Relaxed surfaces of KO8Ca6 (P4/nmm)

Miller indices refer to the conventional cell with roughly a = 3.4 Å, c = 35.6 Å. A slab's termination, or an adsorbate's site, needn't be the most stable one. Unless it was free, the lattice is the bulk crystal's, which may come from another functional.

A (001) slab (12 Ca, 2 K and 16 O atoms, net moment 2 μB), relaxed in r2SCAN:
30
Lattice="3.4408 0 0 0 3.4408 0 0 0 49.2123" pbc="T T F"
O 0.86 0.86 7.779
K 2.581 2.581 8.462
O 0.86 0.86 9.124
Ca 0.86 0.86 11.517
O 2.581 2.581 11.566
O 0.86 0.86 13.888
Ca 2.581 2.581 13.891
Ca 0.86 0.86 16.271
O 2.581 2.581 16.279
O 0.86 0.86 18.655
Ca 2.581 2.581 18.653
Ca 0.86 0.86 21.034
O 2.581 2.581 21.035
O 0.86 0.86 23.416
Ca 2.581 2.581 23.415
Ca 0.86 0.86 25.797
O 2.581 2.581 25.797
O 0.86 0.86 28.177
Ca 2.581 2.581 28.178
Ca 0.86 0.86 30.559
O 2.581 2.581 30.558
O 0.86 0.86 32.933
Ca 2.581 2.581 32.941
Ca 0.86 0.86 35.321
O 2.581 2.581 35.324
O 0.86 0.86 37.647
Ca 2.581 2.581 37.696
O 2.581 2.581 40.088
K 0.86 0.86 40.75
O 2.581 2.581 41.433

A (111) slab (60 Ca, 10 K and 80 O atoms, net moment 9.9 μB), relaxed in r2SCAN with the first 54 atoms held:
150
Lattice="4.866 0 0 2.433 35.7822 0 0 0 27.5333" pbc="T T F"
O 2.433 25.701 11.663
Ca 4.866 25.706 11.663
Ca 2.433 28.08 11.825
O 4.866 28.085 11.825
O 2.433 30.403 11.983
Ca 4.866 30.446 11.986
O 4.866 32.845 12.15
K 2.433 33.498 12.194
O 4.866 34.182 12.241
O 4.866 0.442 12.38
K 2.433 1.127 12.427
O 4.866 1.779 12.471
O 2.433 4.221 12.638
Ca 4.866 4.178 12.635
Ca 2.433 6.544 12.796
O 4.866 6.539 12.796
O 2.433 8.923 12.958
Ca 4.866 8.918 12.958
Ca 2.433 11.294 13.12
O 4.866 11.293 13.12
O 2.433 13.668 13.281
Ca 4.866 13.668 13.281
Ca 2.433 16.042 13.443
O 4.866 16.042 13.443
O 2.433 18.417 13.605
Ca 4.866 18.416 13.605
Ca 2.433 20.791 13.767
O 4.866 20.791 13.767
O 2.433 23.165 13.929
Ca 4.866 23.165 13.929
Ca 2.433 25.541 14.091
O 4.866 25.536 14.09
O 2.433 27.92 14.253
Ca 4.866 27.915 14.252
O 4.866 30.238 14.411
Ca 2.433 30.281 14.414
O 2.433 32.679 14.577
K 4.866 33.332 14.622
O 2.433 34.017 14.668
O 2.433 0.277 14.807
K 4.866 0.961 14.854
O 2.433 1.614 14.899
Ca 2.433 4.013 15.062
O 4.866 4.056 15.065
O 2.433 6.374 15.223
Ca 4.866 6.379 15.223
Ca 2.433 8.753 15.385
O 4.866 8.758 15.385
O 2.433 11.128 15.547
Ca 4.866 11.128 15.547
Ca 2.433 13.502 15.709
O 4.866 13.503 15.709
O 2.433 15.877 15.871
Ca 4.866 15.877 15.871
O 2.435 4.737 7.97
Ca 4.867 4.729 7.965
Ca 2.433 6.982 8.085
O 4.866 6.968 8.097
Ca 4.866 9.315 8.235
O 2.433 9.327 8.254
Ca 2.433 11.665 8.388
O 4.866 11.664 8.408
Ca 4.866 14.02 8.545
O 2.433 14.022 8.565
Ca 2.433 16.381 8.704
O 4.866 16.381 8.725
O 2.38 0.858 8.911
O 2.433 18.744 8.884
Ca 4.866 18.744 8.864
O 2.41 32.813 8.901
Ca 2.433 21.108 9.024
O 4.866 21.106 9.042
O 2.433 23.471 9.196
Ca 4.866 23.467 9.176
Ca 2.433 25.827 9.32
O 4.866 25.829 9.338
K 4.844 33.232 9.266
O 2.411 34.043 9.417
O 2.432 28.198 9.485
Ca 4.865 28.192 9.476
K 4.811 1.087 9.684
Ca 2.431 30.472 9.687
O 4.864 30.487 9.696
O 2.379 1.868 9.773
Ca 2.432 4.334 10.227
O 4.864 4.411 10.209
Ca 4.865 6.749 10.45
O 2.432 6.751 10.425
Ca 2.433 9.116 10.591
O 4.866 9.123 10.575
O 2.433 11.487 10.734
Ca 4.866 11.484 10.745
Ca 2.433 13.849 10.903
O 4.866 13.852 10.891
O 2.433 16.218 11.052
Ca 4.866 16.216 11.062
Ca 2.433 18.585 11.221
O 4.866 18.586 11.21
O 2.433 20.955 11.369
Ca 4.866 20.955 11.381
Ca 2.433 23.328 11.54
O 4.866 23.327 11.522
Ca 2.433 18.245 15.997
O 4.866 18.243 16.01
O 2.433 20.611 16.161
Ca 4.866 20.615 16.152
Ca 2.433 22.982 16.308
O 4.866 22.977 16.317
O 2.434 25.342 16.471
Ca 4.867 25.353 16.462
Ca 2.434 27.723 16.61
O 4.866 27.722 16.632
O 2.432 30.068 16.796
Ca 4.866 30.111 16.81
O 2.43 3.968 17.35
K 2.376 33.102 17.283
Ca 4.861 3.979 17.364
O 4.81 32.538 17.361
Ca 2.431 6.26 17.573
O 4.864 6.253 17.562
O 4.817 0.383 17.664
O 2.432 8.622 17.715
Ca 4.865 8.62 17.734
K 2.379 1.231 17.825
Ca 2.433 10.982 17.895
O 4.866 10.98 17.877
O 2.433 13.349 18.037
Ca 4.866 13.35 18.057
O 4.81 1.617 18.186
Ca 2.433 15.723 18.215
O 4.866 15.718 18.195
O 4.804 33.59 18.184
O 2.433 18.086 18.338
Ca 4.866 18.091 18.36
O 4.867 20.446 18.489
Ca 2.434 20.451 18.509
O 2.434 22.804 18.643
Ca 4.867 22.809 18.664
O 4.868 25.149 18.795
Ca 2.435 25.162 18.817
O 2.436 27.494 18.95
Ca 4.87 27.501 18.975
Ca 2.441 29.79 19.099
O 4.872 29.779 19.095
O 2.333 32.153 19.833
K 7.132 35 20.196
O 2.268 0.102 20.436
K 4.775 32.032 20.629
O 2.319 31.365 20.931
O 4.702 34.765 21.134

A (112) slab (60 Ca, 10 K and 80 O atoms, net moment 9.9 μB), relaxed in r2SCAN with the first 70 atoms held:
150
Lattice="4.866 0 0 0 36.0294 0 0 0 29.7477" pbc="T T F"
O 2.433 32.537 12.144
K 0 33.186 12.232
Ca 0 15.686 12.302
O 2.433 15.686 12.302
O 2.433 33.865 12.325
O 0 18.044 12.624
Ca 2.433 18.044 12.624
O 0 35.894 12.601
K 2.433 0.544 12.694
O 0 1.192 12.782
Ca 0 20.402 12.945
O 2.433 20.401 12.945
Ca 0 3.574 13.107
O 2.433 3.617 13.113
O 0 22.76 13.267
Ca 2.433 22.759 13.267
O 0 5.919 13.427
Ca 2.433 5.924 13.427
Ca 0 25.119 13.588
O 2.433 25.114 13.588
Ca 0 8.282 13.749
O 2.433 8.287 13.749
O 0 27.482 13.91
Ca 2.433 27.477 13.91
O 0 10.641 14.07
Ca 2.433 10.641 14.07
Ca 0 29.826 14.23
O 2.433 29.784 14.224
Ca 0 12.999 14.392
O 2.433 12.999 14.392
O 0 32.209 14.555
K 2.433 32.857 14.643
O 0 15.357 14.713
Ca 2.433 15.357 14.713
O 0 33.537 14.736
Ca 0 17.715 15.035
O 2.433 17.715 15.035
O 2.433 35.565 15.012
K 0 0.215 15.105
O 2.433 0.863 15.193
O 0 20.073 15.356
Ca 2.433 20.073 15.356
Ca 2.433 3.246 15.518
O 0 3.289 15.524
Ca 0 22.431 15.677
O 2.433 22.431 15.677
Ca 0 5.595 15.838
O 2.433 5.591 15.837
O 0 24.785 15.998
Ca 2.433 24.79 15.999
O 0 7.958 16.16
Ca 2.433 7.953 16.159
Ca 0 27.148 16.32
O 2.433 27.153 16.321
Ca 0 10.313 16.481
O 2.433 10.312 16.481
O 0 29.455 16.635
Ca 2.433 29.498 16.641
O 0 12.671 16.802
Ca 2.433 12.67 16.802
O 2.433 31.88 16.965
Ca 0 15.028 17.124
O 2.433 15.028 17.124
K 0 32.528 17.054
O 2.433 33.208 17.146
O 0 17.387 17.445
Ca 2.433 17.386 17.445
O 0 35.236 17.423
K 2.433 35.916 17.515
O 0 0.535 17.604
O 0 2.802 6.466
K 2.433 2.216 6.989
O 0 2.052 7.579
Ca 0 4.427 8.475
O 2.433 4.425 8.477
Ca 2.433 6.681 8.745
O 0 6.679 8.763
Ca 0 8.995 9.059
O 2.433 9.005 9.08
O 2.433 0.443 9.419
O 0 11.327 9.388
Ca 2.433 11.324 9.369
Ca 0 13.658 9.672
O 2.433 13.665 9.695
O 2.433 1.618 10.042
O 0 16.011 9.994
Ca 2.433 16.006 9.974
K 0 1.019 10.05
Ca 0 18.362 10.292
O 2.433 18.362 10.312
O 0 20.713 10.632
Ca 2.433 20.716 10.613
Ca 2.433 3.936 10.732
O 0 3.986 10.723
Ca 0 23.069 10.934
O 2.433 23.065 10.952
Ca 0 6.295 11.095
O 2.433 6.299 11.07
O 0 25.404 11.272
Ca 2.433 25.42 11.256
Ca 2.433 8.641 11.398
O 0 8.651 11.386
Ca 0 27.765 11.57
O 2.433 27.769 11.592
Ca 0 10.991 11.712
O 2.433 10.995 11.7
O 0 30.009 11.944
O 0 13.342 12.007
Ca 2.433 13.339 12.022
Ca 2.433 30.06 11.961
Ca 0 19.733 17.725
O 2.433 19.73 17.741
Ca 0 3.012 17.787
O 2.433 3.063 17.804
O 0 22.077 18.048
Ca 2.433 22.081 18.036
O 0 5.304 18.156
Ca 2.433 5.307 18.178
Ca 0 24.431 18.349
O 2.433 24.421 18.362
Ca 0 7.652 18.492
O 2.433 7.669 18.476
O 0 26.774 18.677
Ca 2.433 26.777 18.653
O 0 10.007 18.796
Ca 2.433 10.003 18.814
Ca 0 29.136 19.016
O 2.433 29.086 19.025
Ca 0 12.356 19.135
O 2.433 12.359 19.116
O 0 14.71 19.436
Ca 2.433 14.71 19.455
O 0 31.454 19.706
K 2.433 32.053 19.698
Ca 0 17.066 19.773
O 2.433 17.061 19.754
O 0 19.407 20.053
Ca 2.433 19.414 20.076
O 0 32.629 20.329
Ca 0 21.748 20.379
O 2.433 21.745 20.36
O 0 24.068 20.668
Ca 2.433 24.077 20.689
Ca 0 26.391 21.002
O 2.433 26.394 20.984
O 0 28.647 21.271
Ca 2.433 28.645 21.273
O 2.433 31.02 22.168
K 0 30.856 22.759
O 2.433 30.27 23.282

A (113) slab (60 Ca, 10 K and 80 O atoms, net moment 9.9 μB), relaxed in r2SCAN with the first 94 atoms held:
150
Lattice="4.866 0 0 2.433 36.4379 0 0 0 31.8357" pbc="T T F"
O 2.433 10.44 12.342
Ca 4.866 10.441 12.342
O 2.433 22.586 12.342
Ca 4.866 22.586 12.342
O 2.433 35.735 12.547
K 4.866 36.407 12.685
O 4.866 0.61 12.816
Ca 2.433 12.772 12.819
O 4.866 12.772 12.819
Ca 2.433 24.919 12.819
O 4.866 24.914 12.818
O 2.433 3.008 13.306
Ca 4.866 2.966 13.297
O 2.433 15.104 13.296
Ca 4.866 15.104 13.296
Ca 4.866 27.25 13.296
O 2.433 27.255 13.297
Ca 2.433 5.289 13.772
O 4.866 5.284 13.771
Ca 2.433 17.435 13.773
O 4.866 17.435 13.773
O 4.866 29.531 13.762
Ca 2.433 29.573 13.771
Ca 4.866 7.62 14.249
O 2.433 19.767 14.249
Ca 4.866 19.767 14.249
O 2.433 7.625 14.25
O 2.433 31.929 14.253
K 4.866 32.57 14.384
O 2.433 33.242 14.521
Ca 2.433 9.953 14.726
O 4.866 9.953 14.726
Ca 2.433 22.098 14.726
O 4.866 22.099 14.726
O 4.866 35.248 14.931
K 2.433 35.92 15.068
O 2.433 0.123 15.199
O 2.433 12.285 15.203
Ca 4.866 12.285 15.203
O 2.433 24.426 15.202
Ca 4.866 24.431 15.203
Ca 2.433 2.478 15.681
O 4.866 2.521 15.69
Ca 2.433 14.616 15.679
O 4.866 14.616 15.679
Ca 2.433 26.763 15.68
O 4.866 26.767 15.681
O 2.433 29.044 16.146
O 2.433 4.797 16.155
Ca 4.866 4.802 16.156
O 2.433 16.948 16.156
Ca 4.866 16.948 16.156
Ca 4.866 29.086 16.155
Ca 2.433 7.133 16.633
O 4.866 7.138 16.634
Ca 2.433 19.28 16.633
O 4.866 19.279 16.633
O 4.866 31.442 16.636
K 2.433 32.083 16.767
O 4.866 32.755 16.905
O 2.433 9.466 17.11
Ca 4.866 9.466 17.11
O 2.433 21.611 17.11
Ca 4.866 21.611 17.11
O 2.433 34.76 17.315
K 4.866 35.432 17.452
Ca 2.433 11.797 17.586
O 4.866 11.798 17.587
Ca 2.433 23.944 17.587
O 4.866 23.939 17.586
O 2.433 36.073 17.583
O 2.433 2.033 18.073
Ca 4.866 1.991 18.065
O 2.433 14.129 18.063
Ca 4.866 14.129 18.063
O 2.433 26.28 18.064
Ca 4.866 26.275 18.063
Ca 2.433 4.314 18.54
O 4.866 4.309 18.539
Ca 2.433 16.461 18.54
O 4.866 16.461 18.54
Ca 2.433 28.599 18.538
O 4.866 28.556 18.53
Ca 4.866 6.646 19.016
O 2.433 6.651 19.017
O 2.433 18.792 19.017
Ca 4.866 18.792 19.017
O 2.433 30.954 19.02
K 4.866 31.595 19.151
O 2.433 32.267 19.288
Ca 2.433 8.979 19.493
O 4.866 8.978 19.493
Ca 2.433 21.123 19.493
O 4.866 21.124 19.493
O 4.866 2.666 6.559
K 2.433 2.044 7.039
O 4.866 1.83 7.61
O 2.433 4.091 8.734
Ca 4.866 4.1 8.735
Ca 2.433 6.328 9.151
O 4.866 6.324 9.166
O 2.433 0.092 9.34
O 2.433 8.628 9.62
Ca 4.866 8.618 9.595
K 4.866 0.597 9.971
Ca 2.433 10.931 10.044
O 2.433 1.167 10.13
O 4.866 10.935 10.064
O 2.433 13.256 10.537
Ca 4.866 13.254 10.516
O 4.866 3.503 10.949
Ca 2.433 3.455 10.962
Ca 2.433 15.581 10.991
O 4.866 15.58 11.011
O 2.433 5.802 11.441
Ca 4.866 5.798 11.468
O 2.433 17.907 11.485
Ca 4.866 17.909 11.467
Ca 2.433 8.122 11.916
O 4.866 8.129 11.901
Ca 2.433 20.241 11.934
O 4.866 20.237 11.955
O 2.433 11.327 19.881
Ca 4.866 11.323 19.902
O 2.433 23.435 19.935
Ca 4.866 23.443 19.92
Ca 2.433 13.655 20.369
O 4.866 13.657 20.351
Ca 2.433 25.766 20.367
O 4.866 25.763 20.395
O 2.433 15.984 20.825
Ca 4.866 15.984 20.844
O 2.433 28.061 20.886
Ca 4.866 28.109 20.874
Ca 2.433 18.31 21.32
O 4.866 18.308 21.299
O 4.866 30.397 21.705
O 2.433 20.629 21.771
Ca 4.866 20.634 21.792
K 2.433 30.967 21.864
Ca 2.433 22.946 22.241
O 4.866 22.936 22.216
O 4.866 31.472 22.496
O 2.433 25.24 22.669
Ca 4.866 25.237 22.685
Ca 2.433 27.464 23.101
O 4.866 27.473 23.101
O 2.433 29.734 24.226
K 4.866 29.521 24.797
O 2.433 28.898 25.276

A (111) slab (60 Ca, 10 K and 80 O atoms, net moment 9.9 μB), relaxed in r2SCAN with the first 54 atoms held:
150
Lattice="4.866 0 0 2.433 35.7822 0 0 0 27.535" pbc="T T F"
Ca 2.433 4.344 11.664
O 4.866 4.387 11.667
O 2.433 6.704 11.825
Ca 4.866 6.709 11.826
Ca 2.433 9.083 11.987
O 4.866 9.088 11.988
O 2.433 11.459 12.149
Ca 4.866 11.459 12.149
Ca 2.433 13.833 12.311
O 4.866 13.834 12.311
O 2.433 16.208 12.473
Ca 4.866 16.208 12.473
Ca 2.433 18.582 12.635
O 4.866 18.582 12.635
O 2.433 20.956 12.797
Ca 4.866 20.956 12.797
Ca 2.433 23.33 12.958
O 4.866 23.331 12.958
O 2.433 25.701 13.12
Ca 4.866 25.706 13.12
Ca 2.433 28.08 13.282
O 4.866 28.085 13.282
O 2.433 30.403 13.44
Ca 4.866 30.446 13.443
O 4.866 32.845 13.607
K 2.433 33.498 13.651
O 4.866 34.182 13.698
O 4.866 0.442 13.837
K 2.433 1.127 13.884
O 4.866 1.779 13.928
O 2.433 4.221 14.095
Ca 4.866 4.178 14.092
Ca 2.433 6.544 14.253
O 4.866 6.539 14.253
O 2.433 8.923 14.415
Ca 4.866 8.918 14.415
Ca 2.433 11.294 14.577
O 4.866 11.293 14.577
O 2.433 13.668 14.738
Ca 4.866 13.668 14.738
Ca 2.433 16.042 14.9
O 4.866 16.042 14.9
O 2.433 18.417 15.062
Ca 4.866 18.416 15.062
Ca 2.433 20.791 15.224
O 4.866 20.791 15.224
O 2.433 23.165 15.386
Ca 4.866 23.165 15.386
Ca 2.433 25.541 15.548
O 4.866 25.536 15.547
O 2.433 27.92 15.71
Ca 4.866 27.915 15.709
O 4.866 30.238 15.868
Ca 2.433 30.281 15.871
O 4.866 32.535 7.01
O 4.866 3.006 7.414
K 2.433 32.993 7.635
Ca 2.433 19.168 7.831
K 2.433 2.491 7.907
O 4.866 19.159 7.858
O 2.433 21.361 8.092
Ca 4.866 21.386 8.079
Ca 2.433 23.699 8.24
O 4.866 33.086 8.236
O 4.866 23.704 8.256
O 2.433 26.008 8.42
Ca 4.866 26.023 8.4
O 4.866 2.215 8.502
Ca 2.433 28.344 8.563
O 4.866 28.345 8.58
O 2.433 30.607 8.759
Ca 4.866 30.602 8.759
O 2.433 4.66 9.371
Ca 4.866 4.664 9.381
Ca 2.433 6.936 9.482
O 4.866 6.928 9.496
Ca 4.866 9.274 9.644
O 2.433 9.278 9.662
Ca 2.433 11.618 9.803
O 4.866 11.616 9.82
O 2.433 13.966 9.984
Ca 4.866 13.967 9.963
O 2.433 18.67 10.095
Ca 4.866 18.652 10.101
Ca 2.433 16.279 10.15
O 4.866 16.281 10.171
O 2.433 34.267 10.245
Ca 2.433 21.118 10.433
O 4.866 21.122 10.417
O 2.433 23.484 10.577
Ca 4.866 23.496 10.596
O 4.866 25.856 10.745
Ca 2.433 25.865 10.758
O 2.433 28.226 10.907
Ca 4.866 28.224 10.936
O 2.433 33.084 10.862
K 4.866 33.729 10.853
K 4.866 1.333 11.014
O 4.866 30.569 11.049
O 2.433 0.628 11.133
Ca 2.433 30.624 11.069
O 2.433 1.963 11.176
O 2.433 32.661 16.359
O 2.433 33.996 16.402
Ca 2.433 4 16.466
O 4.866 4.055 16.486
K 4.866 33.291 16.521
O 2.433 6.398 16.628
Ca 4.866 6.4 16.599
K 4.866 0.895 16.682
O 2.433 1.54 16.673
Ca 2.433 8.759 16.777
O 4.866 8.768 16.79
Ca 4.866 11.128 16.939
O 2.433 11.14 16.958
Ca 2.433 13.506 17.102
O 4.866 13.502 17.118
O 2.433 0.357 17.29
O 2.433 15.954 17.44
Ca 4.866 15.972 17.434
Ca 2.433 18.345 17.385
O 4.866 18.343 17.364
O 2.433 20.658 17.551
Ca 4.866 20.658 17.572
Ca 2.433 23.006 17.732
O 4.866 23.008 17.715
O 2.433 25.346 17.873
Ca 4.866 25.35 17.891
O 4.866 27.696 18.039
Ca 2.433 27.688 18.053
O 2.433 29.964 18.164
Ca 4.866 29.96 18.154
O 2.433 4.017 18.776
Ca 4.866 4.022 18.776
Ca 2.433 6.28 18.972
O 4.866 6.279 18.955
O 4.866 32.41 19.033
O 2.433 8.616 19.115
Ca 4.866 8.601 19.135
O 4.866 1.538 19.299
Ca 2.433 10.926 19.295
O 4.866 10.92 19.278
O 2.433 13.263 19.443
Ca 4.866 13.238 19.456
K 2.433 32.133 19.628
Ca 2.433 15.456 19.704
O 4.866 15.465 19.677
K 2.433 1.631 19.9
O 4.866 31.619 20.121
O 4.866 2.089 20.525
